Relaxed point defects in Sn3WO6 (C2/c)

Each is one defect in a periodic cell, named by the atoms that it adds and removes. Nearby atoms may have rearranged, and its site needn't be the most stable one. Unless it was free, the lattice is the bulk crystal's, which may come from another functional.

One interstitial Ag atom (AgO72Sn36W12, charge +2, atomic moments summing to 0.9 μB), loosely relaxed in r2SCAN+rVV10:
121
Lattice="12.6835 0 0.1274 6.3418 12.0602 0.0637 -5.1439 0 12.6897" pbc="T T T"
O 8.675 0.893 0.522
O 2.328 4.679 0.484
O 8.643 8.858 0.484
O 6.825 2.917 0.554
O 6.773 10.871 0.646
O 13.234 6.846 0.677
O 2.453 1.245 0.782
O 8.82 5.173 0.812
O 15.147 9.167 0.899
O 6.602 7.179 1.04
W 6.985 1.106 1.236
O 12.83 3.202 1.164
W 6.965 9.071 1.234
O 12.942 11.311 1.203
Sn 6.854 5.024 1.349
W 13.303 5.062 1.322
Sn 3.719 2.907 1.39
Sn 0.415 1.05 1.541
O 5.007 1.253 1.573
Sn 10.061 6.899 1.555
Sn 3.698 7.497 1.647
O 5.01 9.14 1.602
Sn 16.433 10.845 1.626
Sn 10.133 3.496 1.72
O 11.366 5.223 1.655
Sn 13.127 9.088 1.658
Sn 10.058 11.644 1.766
O 7.428 1.417 2.909
O 7.452 9.243 2.914
O 13.809 5.254 2.994
Ag 5.055 4.628 3.233
O 2.692 1.444 3.554
O 8.989 5.277 3.6
O 15.345 9.273 3.679
Sn -0.005 3.516 4.744
Sn 6.418 7.522 4.808
Sn 12.749 11.667 4.826
Sn 9.703 1.074 4.927
O 5.112 1.274 4.895
O 11.435 5.239 4.936
Sn 9.679 9.108 4.932
O 5.106 9.167 4.862
Sn 12.743 6.917 5.045
Sn 6.375 10.867 4.97
Sn 6.4 2.926 5.085
Sn 3.267 5.046 5.114
W 3.134 1.13 5.228
W 3.154 9.095 5.229
W 9.5 5.084 5.271
O 9.96 3.225 5.434
O 3.514 7.202 5.421
O 9.855 11.335 5.391
O 7.666 1.266 5.685
O 1.301 5.19 5.651
O 7.658 9.186 5.688
O 1.443 0.923 5.945
O 3.298 2.94 5.911
O 9.575 6.87 5.912
O 16.027 10.895 5.947
O 7.785 4.713 5.983
O 14.158 8.882 6.109
O -0.414 3.237 6.788
O 5.908 7.129 6.813
O 12.238 11.258 6.828
O 10.411 1.19 7.002
O 10.364 9.241 6.988
O 3.987 5.194 7.055
O 6.035 2.937 7.217
O 6.038 10.959 7.193
O 12.367 6.95 7.259
O 3.824 0.846 7.386
O 3.893 8.873 7.4
O 10.138 4.844 7.468
W 10.576 2.988 7.631
W 4.23 7.038 7.596
W 10.566 11.042 7.599
Sn 0.953 5.281 7.943
Sn 7.323 9.273 7.933
O 8.608 10.941 7.943
Sn 4.002 11.109 7.882
Sn 0.98 0.555 7.991
Sn 7.309 1.224 7.963
O 8.625 2.859 7.997
Sn 3.995 3.014 7.975
O 2.274 6.943 7.953
Sn 10.318 7.068 7.955
Sn 7.39 4.572 8.074
Sn 13.638 8.604 8.149
O -1.604 2.792 9.184
O 4.756 6.844 9.269
O 11.08 10.837 9.266
O 0.22 6.819 9.884
O 6.577 2.763 9.974
O 6.573 10.821 10.017
Sn 4.023 8.585 11.129
Sn 3.994 0.536 11.161
Sn -2.331 1.199 11.205
Sn 0.98 2.994 11.178
Sn 10.273 4.542 11.205
Sn 4.03 5.266 11.221
O 2.701 6.924 11.202
O 9.03 2.835 11.29
Sn 7.343 7.047 11.326
Sn 10.34 9.259 11.345
O 9.048 10.921 11.336
Sn 13.657 11.088 11.401
W 0.747 7.015 11.556
W 7.082 2.964 11.653
W 7.091 11.021 11.682
O 1.148 0.825 11.771
O 7.511 4.82 11.817
O 1.075 8.85 11.755
O -1.058 2.914 11.942
O 5.295 6.936 12.025
O 0.994 5.17 12.096
O 11.621 10.942 12.086
O 7.247 1.165 12.284
O -0.933 7.095 12.34
O 7.295 9.22 12.291
O 5.383 3.208 12.368
O 5.418 11.236 12.455

One interstitial Ni atom (NiO72Sn36W12, charge +2, atomic moments summing to 1.9 μB), relaxed in r2SCAN+rVV10:
121
Lattice="12.6835 0 0.1274 6.3418 12.0602 0.0637 -5.1439 0 12.6897" pbc="T T T"
O 8.669 0.918 0.534
O 8.62 8.818 0.476
O 6.792 2.923 0.57
O 2.326 4.652 0.557
O 6.768 10.856 0.648
O 13.216 6.839 0.696
O 2.447 1.29 0.826
O 8.748 5.149 0.836
O 15.132 9.1 0.925
O 6.551 7.17 1.038
W 6.976 1.104 1.239
O 12.801 3.197 1.177
W 6.951 9.059 1.225
O 12.948 11.314 1.233
W 13.271 5.055 1.336
Sn 6.772 5.003 1.399
Sn 0.403 1.065 1.548
Sn 3.764 2.941 1.478
O 4.995 1.251 1.601
Sn 10.006 6.867 1.577
O 4.99 9.131 1.614
Sn 10.098 3.483 1.714
O 11.337 5.212 1.668
Sn 3.751 7.444 1.663
Sn 13.106 9.041 1.672
Sn 16.382 10.801 1.658
Sn 10.03 11.667 1.801
O 7.408 1.468 2.914
O 7.437 9.199 2.91
O 13.764 5.257 3.014
Ni 5.046 4.683 3.224
O 2.681 1.441 3.549
O 9.028 5.271 3.565
O 15.352 9.22 3.673
Sn -0.002 3.487 4.741
Sn 6.366 7.459 4.787
O 5.111 9.134 4.845
Sn 12.747 11.658 4.792
Sn 9.694 1.066 4.904
O 5.101 1.247 4.859
O 11.448 5.218 4.916
Sn 9.681 9.052 4.917
Sn 6.394 10.814 4.944
Sn 6.337 2.933 4.964
Sn 12.781 6.871 5.011
Sn 3.326 5.007 5.054
W 3.122 1.1 5.224
W 9.514 5.06 5.245
W 3.152 9.064 5.23
O 9.988 3.201 5.4
O 3.537 7.176 5.416
O 9.842 11.308 5.364
O 7.65 1.287 5.629
O 1.351 5.15 5.62
O 7.654 9.11 5.663
O 1.431 0.901 5.935
O 3.3 2.918 5.885
O 7.775 4.648 5.889
O 9.563 6.84 5.891
O 16.024 10.863 5.937
O 14.162 8.835 6.105
O -0.417 3.269 6.791
O 5.921 7.101 6.802
O 12.238 11.255 6.798
O 10.432 1.173 6.987
O 4.014 5.163 7.02
O 10.386 9.212 6.965
O 6.023 2.929 7.136
O 12.381 6.883 7.236
O 6.047 10.911 7.177
O 3.812 0.82 7.352
O 10.099 4.825 7.42
O 3.899 8.841 7.388
W 10.567 2.965 7.622
W 4.231 7.002 7.588
W 10.569 11.015 7.573
Sn 7.286 1.212 7.869
Sn 4.01 3 7.943
Sn 0.976 5.203 7.886
O 2.287 6.896 7.943
Sn 10.335 7.019 7.936
Sn 7.329 9.216 7.899
O 8.613 10.895 7.919
Sn 4.014 11.077 7.868
Sn 0.981 0.501 7.99
O 8.622 2.837 7.959
Sn 7.383 4.553 7.992
Sn 13.625 8.535 8.145
O -1.616 2.803 9.173
O 11.085 10.834 9.24
O 4.765 6.812 9.257
O 0.19 6.809 9.885
O 6.569 2.806 9.97
O 6.557 10.836 10.042
Sn 4.018 8.528 11.124
Sn 3.979 0.502 11.172
Sn 0.949 2.997 11.201
O 2.668 6.892 11.199
Sn -2.331 1.208 11.276
O 9.016 2.834 11.308
Sn 10.255 4.552 11.27
Sn 3.982 5.198 11.261
Sn 7.305 7.018 11.338
Sn 10.31 9.217 11.38
O 9.028 10.898 11.37
Sn 13.622 11.072 11.408
W 7.073 2.964 11.647
W 0.725 6.998 11.552
W 7.071 11.016 11.71
O 1.145 0.821 11.804
O 7.541 4.824 11.85
O 1.054 8.837 11.758
O -1.068 2.928 12.003
O 5.259 6.877 12.034
O 0.942 5.16 12.121
O 11.592 10.909 12.106
O 7.208 1.171 12.281
O -0.968 7.094 12.337
O 7.253 9.213 12.317
O 5.374 3.268 12.354
O 5.404 11.257 12.486

One interstitial Ni atom (NiO72Sn36W12, charge +4), relaxed in r2SCAN+rVV10:
121
Lattice="12.6835 0 0.1274 6.3418 12.0602 0.0637 -5.1439 0 12.6897" pbc="T T T"
O 14.892 5.373 0.277
Ni 14.977 7.229 0.413
O 8.592 8.978 0.505
O 13.13 7.083 0.628
O 6.726 11.042 0.626
O 6.666 3.062 0.666
O 2.341 1.22 0.83
O 8.634 1.184 0.784
O 8.734 5.169 0.832
O 14.88 9.1 0.766
O 13.089 3.344 1.036
W 13.206 5.148 1.268
O 6.524 7.37 1.262
W 6.949 9.286 1.282
W 6.885 1.305 1.393
O 12.947 11.509 1.363
Sn 0.293 1.071 1.458
Sn 3.554 2.956 1.49
O 11.359 5.313 1.602
Sn 9.896 6.908 1.563
O 4.939 1.381 1.715
Sn 10.009 3.503 1.685
Sn 6.764 5.022 1.652
Sn 12.906 9.205 1.668
Sn 16.111 10.677 1.674
O 4.996 9.32 1.768
Sn 10.007 11.729 1.84
Sn 4.399 7.352 2.172
O 13.825 5.331 2.897
O 7.484 9.575 2.94
O 7.304 1.934 3.097
O 9.092 5.16 3.485
O 2.8 1.264 3.558
O 15.435 8.993 3.679
Sn 0.16 3.451 4.661
O 5.249 1.217 4.832
O 11.466 5.12 4.816
Sn 9.86 0.751 4.877
Sn 6.521 7.382 4.914
O 5.17 9.017 4.871
Sn 9.724 8.969 4.933
Sn 6.392 10.753 4.911
Sn 12.603 11.353 4.864
Sn 3.479 4.885 4.972
Sn 12.859 6.855 5.033
Sn 6.771 2.503 5.074
W 9.625 4.883 5.141
W 3.212 0.996 5.257
O 10.003 3.026 5.299
W 3.216 8.908 5.256
O 10.143 11.203 5.357
O 3.62 7.054 5.469
O 7.671 4.25 5.589
O 1.403 5.089 5.575
O 7.846 0.895 5.709
O 7.724 9.115 5.704
O 3.38 10.724 5.808
O 1.55 0.608 5.877
O 3.293 2.756 5.935
O 9.435 6.628 5.859
O 14.182 8.665 6.082
O -0.385 3.224 6.675
O -2.075 1.01 6.783
O 5.968 7.079 6.899
O 12.345 11.113 6.919
O 4.108 5.044 7.048
O 10.432 9.097 6.992
O 6.125 2.661 7.107
O 12.379 6.737 7.232
O 6.083 10.801 7.244
O 3.914 0.693 7.343
O 10.035 4.643 7.284
O 3.87 8.725 7.41
W 10.624 2.794 7.518
W 4.25 6.861 7.624
W 10.611 10.893 7.625
Sn 1.01 5.032 7.781
O 8.694 2.605 7.874
Sn 7.441 4.319 7.864
Sn 10.308 6.837 7.901
Sn 7.36 9.132 7.896
Sn 4.047 10.911 7.896
Sn 1.001 0.408 7.996
Sn 7.395 0.92 7.955
Sn 4.111 2.863 7.961
O 2.304 6.744 7.963
O 8.681 10.811 7.965
Sn 13.672 8.406 8.156
O -1.55 2.7 9.063
O 4.748 6.717 9.314
O 11.116 10.743 9.308
O 6.545 2.889 9.87
O 6.53 11.153 10.041
O 0.021 6.937 10.102
Sn 10.393 4.56 11.032
O 9.001 3.017 11.21
Sn 7.134 7.075 11.223
Sn 3.923 8.616 11.151
Sn 10.26 9.468 11.161
Sn -2.481 1.199 11.284
Sn 0.878 3.132 11.295
Sn 3.842 5.274 11.267
O 2.552 6.993 11.27
Sn 3.909 0.755 11.402
O 8.976 11.1 11.365
Sn 13.508 11.133 11.381
W 7.068 3.088 11.535
O 7.341 4.965 11.748
W 0.644 7.099 11.722
W 7.032 11.23 11.72
O 0.999 8.952 11.916
O 1.232 1.014 11.987
O -1.175 2.94 11.958
O 5.144 6.974 12.044
O 7.279 1.289 12.178
O 11.499 11.026 12.16
O 0.851 5.31 12.32
O 7.066 9.467 12.322
O 5.411 3.237 12.363
O 5.381 11.614 12.456
O -1.021 7.268 12.669

One interstitial Ni atom (NiO72Sn36W12), relaxed in r2SCAN+rVV10:
121
Lattice="12.6835 0 0.1274 6.3418 12.0602 0.0637 -5.1439 0 12.6897" pbc="T T T"
O 8.578 0.801 0.466
O 14.965 4.817 0.529
O 6.727 2.838 0.611
O 8.612 8.736 0.599
O 6.792 10.856 0.619
O 13.13 6.859 0.65
O 2.388 1.13 0.775
O 8.749 5.224 0.896
O 15.02 9.163 0.933
O 12.883 3.188 1.13
O 6.442 7.209 1.104
O 12.863 11.213 1.131
W 6.901 1.037 1.221
W 13.279 5.052 1.27
W 6.891 9.064 1.256
Sn 0.371 1.001 1.516
Sn 3.666 2.81 1.496
O 4.952 1.12 1.588
Sn 6.707 5.04 1.593
O 11.322 5.176 1.635
Sn 10.124 6.922 1.639
Sn 13.005 9.042 1.587
O 4.933 9.213 1.584
Sn 3.665 7.521 1.672
Sn 16.298 10.871 1.654
Sn 9.989 3.556 1.774
Sn 9.994 11.502 1.758
O 7.409 1.249 2.889
O 13.766 5.253 2.948
O 7.351 9.273 2.946
Ni 11.398 8.349 3.3
O 2.699 1.25 3.582
O 9.029 5.257 3.652
O 15.446 9.28 3.655
Sn 0.122 3.557 4.699
Sn 6.448 7.519 4.801
Sn 12.8 11.505 4.839
O 5.157 1.122 4.881
Sn 3.404 5.043 4.879
O 5.179 9.212 4.889
Sn 6.496 10.87 4.945
Sn 9.739 1.005 4.957
Sn 6.442 2.81 4.976
O 11.472 5.177 4.965
Sn 12.669 6.921 4.96
Sn 9.79 9.047 5.014
W 3.22 9.069 5.217
W 3.208 1.04 5.25
W 9.515 5.056 5.331
O 3.666 7.213 5.37
O 9.909 3.191 5.472
O 9.928 11.216 5.468
O 1.361 5.225 5.576
O 7.721 1.131 5.697
O 7.775 9.162 5.667
O 3.384 2.841 5.858
O 9.666 6.862 5.95
O 1.531 0.808 6.007
O 14.182 8.744 6.001
O 16.007 10.86 5.981
O 7.828 4.823 6.072
O -0.381 3.158 6.727
O 5.977 7.248 6.851
O 12.308 11.135 6.866
O 10.443 1.129 7.014
O 4.124 5.179 6.953
O 10.399 9.178 7.053
O 6.092 2.86 7.211
O 12.413 6.93 7.199
O 6.105 10.887 7.182
O 3.936 0.792 7.406
O 3.838 8.834 7.384
O 10.227 4.802 7.482
W 10.629 2.941 7.615
W 4.28 6.978 7.567
W 10.623 10.999 7.638
Sn 0.994 5.222 7.79
Sn 7.373 1.156 7.917
Sn 4.061 3.01 7.914
O 2.321 6.858 7.901
Sn 7.406 9.201 7.912
Sn 4.064 11.03 7.898
Sn 0.996 0.476 8.032
O 8.67 2.822 8.003
Sn 10.398 7.017 7.988
O 8.673 10.903 8.011
Sn 7.372 4.484 8.113
Sn 13.737 8.553 8.071
O -1.547 2.739 9.163
O 4.768 6.811 9.25
O 11.135 10.801 9.311
O 0.193 6.81 9.914
O 6.51 2.737 10
O 6.516 10.793 9.978
Sn 3.968 0.471 11.129
Sn -2.407 1.153 11.245
Sn 0.904 3.008 11.246
Sn 10.275 4.48 11.175
Sn 3.912 8.547 11.217
O 8.977 2.818 11.286
O 2.643 6.853 11.26
Sn 7.253 7.015 11.301
O 8.977 10.896 11.28
Sn 3.974 5.22 11.371
Sn 10.249 9.196 11.38
Sn 13.588 11.026 11.392
W 0.685 6.975 11.596
W 7.02 2.937 11.674
W 7.027 10.995 11.651
O 1.03 0.788 11.752
O 7.423 4.799 11.808
O 1.128 8.831 11.779
O -1.127 2.857 11.951
O 5.237 6.927 12.089
O 11.547 10.884 12.107
O 0.839 5.175 12.209
O 7.25 9.173 12.239
O 7.204 1.125 12.277
O -1.012 7.247 12.312
O 5.347 3.157 12.435
O 5.341 11.131 12.422

One interstitial Ni atom (NiO72Sn36W12, charge +1, atomic moments summing to 0.9 μB), loosely relaxed in r2SCAN+rVV10:
121
Lattice="12.6835 0 0.1274 6.3418 12.0602 0.0637 -5.1439 0 12.6897" pbc="T T T"
O 8.656 0.878 0.501
O 2.296 4.696 0.52
O 8.601 8.825 0.469
O 6.808 2.899 0.558
O 6.757 10.87 0.63
O 13.177 6.85 0.687
O 2.438 1.273 0.823
O 8.729 5.154 0.847
O 15.104 9.153 0.908
O 6.537 7.179 1.061
W 6.966 1.09 1.221
O 12.798 3.202 1.163
W 6.929 9.069 1.223
O 12.925 11.294 1.187
W 13.259 5.061 1.319
Sn 6.741 5.004 1.443
Sn 0.395 1.059 1.539
Sn 3.779 2.951 1.499
O 4.998 1.234 1.581
Sn 9.988 6.868 1.582
O 4.978 9.152 1.606
Sn 16.375 10.826 1.644
Sn 10.068 3.493 1.721
O 11.314 5.21 1.658
Sn 3.703 7.469 1.675
Sn 13.087 9.059 1.66
Sn 10.02 11.664 1.788
O 7.423 1.39 2.896
O 7.432 9.253 2.898
O 13.746 5.26 3
Ni 5.047 4.458 3.224
O 2.67 1.367 3.566
O 9.044 5.273 3.581
O 15.357 9.267 3.683
Sn 0.029 3.495 4.734
Sn 6.414 7.482 4.778
Sn 12.76 11.66 4.804
Sn 9.701 1.061 4.913
O 5.099 1.232 4.879
Sn 6.32 2.947 4.949
O 11.471 5.215 4.927
Sn 9.701 9.068 4.931
O 5.124 9.154 4.853
Sn 3.357 5.007 5.009
Sn 12.799 6.87 5.003
Sn 6.403 10.839 4.955
W 3.132 1.086 5.241
W 3.173 9.073 5.231
W 9.526 5.066 5.263
O 9.99 3.205 5.415
O 3.553 7.182 5.393
O 9.865 11.29 5.408
O 7.659 1.275 5.633
O 1.371 5.154 5.609
O 7.682 9.161 5.68
O 3.286 2.895 5.896
O 7.805 4.694 5.93
O 9.603 6.852 5.902
O 1.444 0.865 5.966
O 16.035 10.875 5.953
O 14.181 8.839 6.11
O -0.401 3.248 6.783
O 5.935 7.114 6.799
O 12.256 11.251 6.815
O 10.43 1.174 6.996
O 4.022 5.165 7.001
O 10.407 9.208 6.984
O 6.033 2.937 7.149
O 12.404 6.885 7.236
O 6.056 10.917 7.191
O 3.832 0.817 7.384
O 10.139 4.83 7.434
O 3.909 8.839 7.381
W 10.582 2.97 7.621
W 4.247 6.994 7.57
W 10.588 11.014 7.59
Sn 7.297 1.222 7.864
Sn 4.015 3.012 7.944
Sn 1.011 5.199 7.866
O 2.298 6.896 7.937
Sn 10.361 7.025 7.946
Sn 7.341 9.221 7.9
Sn 4.021 11.068 7.881
Sn 0.995 0.498 8.014
O 8.633 2.85 7.965
Sn 7.381 4.556 8.015
O 8.632 10.893 7.957
Sn 13.646 8.534 8.145
O -1.602 2.803 9.173
O 4.765 6.801 9.242
O 11.108 10.823 9.256
O 0.187 6.798 9.9
O 6.556 2.809 9.97
O 6.536 10.823 10.025
Sn 3.964 0.499 11.145
Sn 3.996 8.527 11.124
Sn 0.942 3.009 11.2
O 2.656 6.893 11.204
Sn -2.343 1.216 11.283
O 9.005 2.846 11.305
Sn 10.258 4.551 11.251
Sn 3.945 5.195 11.279
Sn 7.281 7.025 11.331
O 9.009 10.894 11.33
Sn 10.3 9.221 11.379
Sn 13.615 11.064 11.392
W 7.058 2.969 11.65
W 0.707 6.991 11.571
W 7.053 11.013 11.692
O 1.126 0.817 11.77
O 7.501 4.83 11.838
O 1.043 8.835 11.764
O -1.079 2.933 11.994
O 5.236 6.88 12.034
O 0.933 5.162 12.14
O 11.584 10.915 12.091
O 7.207 1.172 12.272
O -0.983 7.106 12.343
O 7.233 9.208 12.299
O 5.358 3.248 12.363
O 5.386 11.253 12.466

One interstitial Ni atom (NiO72Sn36W12, charge +3, atomic moments summing to 1 μB), relaxed in r2SCAN+rVV10:
121
Lattice="12.6835 0 0.1274 6.3418 12.0602 0.0637 -5.1439 0 12.6897" pbc="T T T"
O 8.577 0.803 0.479
O 14.912 4.876 0.544
O 6.668 2.838 0.637
O 8.669 9.037 0.622
O 13.024 6.913 0.694
O 6.615 10.932 0.652
O 2.333 1.077 0.792
O 8.641 5.113 0.884
O 14.931 9.158 0.985
O 6.598 7.245 1.118
O 12.825 11.232 1.135
W 6.887 1.033 1.216
O 12.773 3.253 1.16
W 6.737 9.116 1.232
W 13.239 5.095 1.269
Sn 0.269 1.001 1.509
Sn 3.616 2.84 1.487
O 4.91 1.142 1.62
Sn 6.607 4.976 1.611
Sn 12.847 9.037 1.576
Sn 16.196 10.905 1.637
Sn 10.057 3.415 1.714
O 11.233 5.209 1.706
Sn 9.828 6.648 1.681
Sn 9.946 11.63 1.743
Sn 3.497 7.548 1.77
O 4.927 9.197 1.757
Ni 9.495 9.092 2.378
O 7.397 1.225 2.886
O 7.535 9.343 2.854
O 13.72 5.299 2.95
O 2.815 0.997 3.468
O 9.131 5.461 3.516
O 15.429 9.195 3.708
Sn 0.193 3.571 4.652
O 5.235 1.067 4.843
Sn 6.411 7.431 4.831
Sn 9.808 0.989 4.948
Sn 6.505 2.754 4.898
Sn 3.467 5.041 4.885
O 11.552 5.213 4.865
O 5.201 9.171 4.907
Sn 6.483 10.847 4.944
Sn 12.911 11.472 4.883
Sn 9.726 9.019 4.999
Sn 12.84 6.909 5.052
W 3.29 0.952 5.186
W 9.604 5.114 5.214
O 9.901 3.266 5.331
W 3.257 9.057 5.266
O 3.683 7.191 5.417
O 10.04 11.122 5.408
O 1.429 5.193 5.6
O 7.784 1.1 5.668
O 3.417 2.757 5.747
O 7.772 9.121 5.666
O 9.841 6.975 5.788
O 1.604 0.703 5.906
O 7.905 5.02 5.928
O 3.402 10.866 5.853
O 14.26 8.785 6.135
O -0.369 3.241 6.675
O 6.009 7.146 6.865
O 10.565 9.146 6.903
O 12.399 11.164 6.911
O 10.47 1.21 6.993
O 4.132 5.134 6.96
O 6.136 2.89 7.123
O 6.139 10.898 7.168
O 3.956 0.727 7.33
O 10.24 4.889 7.315
O 12.486 6.882 7.265
O 3.944 8.81 7.438
W 10.64 3.015 7.563
W 4.302 6.943 7.61
W 10.696 10.953 7.606
Sn 4.106 2.991 7.832
Sn 1.055 5.155 7.81
Sn 7.431 1.235 7.904
O 8.69 2.933 7.896
Sn 10.445 7.042 7.913
Sn 7.368 9.183 7.927
O 8.733 10.813 7.939
Sn 4.113 11.022 7.912
Sn 1.115 0.451 7.958
Sn 7.377 4.601 7.965
O 2.369 6.827 7.957
Sn 13.773 8.512 8.188
O -1.555 2.895 9.12
O 4.807 6.73 9.283
O 11.137 10.691 9.289
O 6.504 2.807 9.955
O 0.144 6.879 9.985
O 6.455 10.858 9.967
Sn 3.889 0.443 11.113
Sn -2.466 1.146 11.237
Sn 0.857 2.982 11.241
Sn 10.258 4.497 11.16
O 8.942 2.856 11.314
Sn 3.879 5.203 11.309
O 2.602 6.902 11.289
Sn 7.137 7.008 11.318
Sn 3.932 8.563 11.277
O 8.911 10.854 11.288
Sn 10.196 9.144 11.397
Sn 13.505 11.066 11.386
W 6.991 2.985 11.629
W 6.975 11.022 11.634
W 0.668 6.985 11.653
O 1.066 0.811 11.754
O 7.386 4.849 11.831
O 1.172 8.889 11.897
O -1.179 2.843 11.959
O 11.474 10.842 12.122
O 0.766 5.2 12.236
O 5.121 6.88 12.173
O 7.082 9.21 12.242
O 7.137 1.186 12.262
O 5.29 3.222 12.361
O -0.971 7.373 12.431
O 5.296 11.29 12.42
